Relaxed structures: In0.5625Ga0.4375As0.9375P0.0625/In0.5Al0.5As on InP(001)

Each layer is strained to the substrate's lattice, and an alloy is one quasirandom cell.

A superlattice of the two layers (Al12As47Ga10In26P), relaxed in r2SCAN:
96
Lattice="8.3226 0 0 0 8.3226 0 0 0 35.1915" pbc="T T T"
In 0.02 4.202 0.723
Ga 4.158 4.197 0.725
In 0.017 8.283 0.657
Ga 4.161 8.289 0.681
As 2.181 8.219 2.141
As 6.156 8.319 2.087
As 6.142 4.16 2.15
As 2.198 4.266 2.222
In 2.141 2.048 3.665
In 6.189 2.054 3.679
Ga 2.146 6.279 3.653
In 6.199 6.263 3.677
As 0.118 6.257 5.045
As 0.004 2.067 5.167
As 4.061 6.348 5.193
As 4.165 1.956 5.315
In 0.051 4.201 6.665
In 4.128 4.189 6.667
Ga 4.166 8.272 6.729
In 8.317 8.281 6.706
P 6.134 8.209 8.086
As 6.238 4.266 8.173
As 2.183 8.318 8.197
As 2.102 4.157 8.289
In 6.184 2.014 9.543
Ga 6.184 6.306 9.527
Ga 2.133 2.054 9.594
Ga 2.124 6.262 9.583
As 8.308 6.283 10.816
As 0.095 2.052 10.924
As 4.161 6.263 11.007
As 4.06 2.066 11.116
In 0.031 4.204 12.396
Ga 4.13 4.2 12.411
In 0.04 8.289 12.466
Ga 4.119 8.29 12.461
As 6.14 0.003 13.843
As 6.138 4.162 13.794
As 2.186 4.269 13.918
As 2.181 8.223 13.985
In 2.14 2.106 15.427
In 6.182 2.1 15.387
Ga 2.144 6.225 15.417
In 6.19 6.226 15.383
As 0.091 6.148 16.788
As 8.303 2.177 16.904
As 4.079 6.239 16.948
As 4.183 2.082 17.066
Al 4.162 4.193 18.335
Al 8.321 4.197 18.282
Al 4.16 8.291 18.341
In 8.313 8.288 18.324
As 2.069 4.167 19.631
As 6.251 4.28 19.673
As 2.184 0.001 19.759
As 6.13 8.215 19.804
In 6.211 2.122 21.216
Al 6.213 6.208 21.221
In 2.115 2.123 21.261
In 2.113 6.204 21.266
As 8.204 6.237 22.641
As 8.312 2.081 22.755
As 4.287 6.125 22.75
As 4.176 2.19 22.865
Al 4.198 4.194 24.267
In 8.278 4.196 24.271
In 4.201 8.286 24.262
In 8.276 8.284 24.265
As 2.185 4.275 25.671
As 6.127 4.164 25.792
As 2.077 8.216 25.784
As 6.239 0.001 25.905
In 2.113 2.117 27.184
Al 6.21 2.114 27.188
Al 2.109 6.21 27.176
Al 6.211 6.212 27.182
As 8.318 6.124 28.482
As 8.21 2.192 28.595
As 4.164 6.24 28.581
As 4.275 2.081 28.693
Al 4.193 4.192 29.985
Al 8.28 4.194 30.006
Al 4.196 8.29 29.989
In 8.276 8.286 29.993
As 2.091 4.163 31.264
As 2.187 0.003 31.361
As 6.218 4.273 31.412
As 6.119 8.217 31.509
In 2.142 2.114 32.887
In 6.181 2.11 32.936
In 2.137 6.214 32.886
Al 6.185 6.217 32.93
As 8.236 6.223 34.262
As 0.024 2.099 34.38
As 4.245 6.217 34.468
As 4.135 2.103 34.584
